Relaxed crystal structures

Ni2Mo3O8 (P63mc), relaxed in r2SCAN+U:
{"group": "P6_3mc", "cell": {"a": 5.745, "c": 9.937}, "sites": [["Ni", "2b", "1/3", "2/3", 0.949], ["Ni", "2b", "1/3", "2/3", 0.511], ["Mo", "6c", 0.1455, -0.1455, 0.2483], ["O", "2a", 0, 0, 0.3906], ["O", "2b", "1/3", "2/3", 0.1463], ["O", "6c", 0.4886, -0.4886, 0.3647], ["O", "6c", 0.1691, -0.1691, 0.6325]]}

Ni2Mo3O8 (P63mc), relaxed in HSE06:
{"group": "P6_3mc", "cell": {"a": 5.709, "c": 9.965}, "sites": [["Ni", "2b", "1/3", "2/3", 0.949], ["Ni", "2b", "1/3", "2/3", 0.5103], ["Mo", "6c", 0.1452, -0.1452, 0.2484], ["O", "2a", 0, 0, 0.3884], ["O", "2b", "1/3", "2/3", 0.1471], ["O", "6c", 0.4886, -0.4886, 0.3643], ["O", "6c", 0.1684, -0.1684, 0.6337]]}

Ni3MoO6 (R3), relaxed in r2SCAN+U:
{"group": "R3", "cell": {"a": 5.07, "c": 13.821}, "sites": [["Ni", "3a", 0, 0, 0.355], ["Ni", "3a", 0, 0, 0.6527], ["Ni", "3a", 0, 0, 0.8608], ["Mo", "3a", 0, 0, 0.155], ["O", "9b", 0.2916, -0.0073, 0.2534], ["O", "9b", 0.333, 0.3089, 0.0919]]}

Ni6MoO9 (R-3), relaxed in r2SCAN+U:
{"group": "R-3", "cell": {"a": 5.139, "c": 21.008}, "sites": [["Ni", "18f", 0.0016, 0.3481, 0.8912], ["Mo", "3a", 0, 0, 0], ["O", "3b", 0, 0, 0.5], ["O", "6c", 0, 0, 0.1671], ["O", "18f", 0.0012, 0.3041, 0.0545]]}

Ni7O8 (Fm-3m), relaxed in r2SCAN+U:
{"group": "Fm-3m", "cell": {"a": 8.297}, "sites": [["Ni", "4a", 0, 0, 0], ["Ni", "24d", 0, 0.25, 0.25], ["O", "8c", 0.25, 0.25, 0.25], ["O", "24e", 0.226, 0, 0]]}

Ni7O8 (Fm-3m), relaxed in HSE06:
{"group": "Fm-3m", "cell": {"a": 8.285}, "sites": [["Ni", "4a", 0, 0, 0], ["Ni", "24d", 0, 0.25, 0.25], ["O", "8c", 0.25, 0.25, 0.25], ["O", "24e", 0.2242, 0, 0]]}

Ni2O3 (R-3), relaxed in r2SCAN+U:
{"group": "R-3", "cell": {"a": 4.849, "c": 13.392}, "sites": [["Ni", "6c", 0, 0, 0.3552], ["Ni", "6c", 0, 0, 0.1583], ["O", "18f", 0.3131, 0.0174, 0.2451]]}

Ni7O8 (Cmmm), relaxed in r2SCAN+U:
{"group": "Cmmm", "cell": {"a": 5.871, "b": 8.341, "c": 5.819}, "sites": [["Ni", "2a", 0, 0, 0], ["Ni", "2b", 0.5, 0, 0], ["Ni", "2d", 0, 0, 0.5], ["Ni", "8m", 0.25, 0.25, 0.2536], ["O", "8o", 0.2244, 0, 0.2317], ["O", "4i", 0, 0.2558, 0], ["O", "4j", 0, 0.2237, 0.5]]}

Ni7O8 (P-3m1), relaxed in r2SCAN+U:
{"group": "P-3m1", "cell": {"a": 5.863, "c": 14.306}, "sites": [["Ni", "1a", 0, 0, 0], ["Ni", "2d", "1/3", "2/3", 0.0434], ["Ni", "6i", 0.8306, 0.1694, 0.1615], ["Ni", "2d", "2/3", "1/3", 0.3333], ["Ni", "6i", 0.1688, 0.8312, 0.3272], ["Ni", "1b", 0, 0, 0.5], ["Ni", "3f", 0.5, 0, 0.5], ["O", "6i", 0.157, 0.843, 0.0826], ["O", "2d", "2/3", "1/3", 0.0864], ["O", "2c", 0, 0, 0.2459], ["O", "6i", 0.5128, 0.4872, 0.2539], ["O", "2d", "1/3", "2/3", 0.4153], ["O", "6i", 0.8316, 0.1684, 0.4149]]}
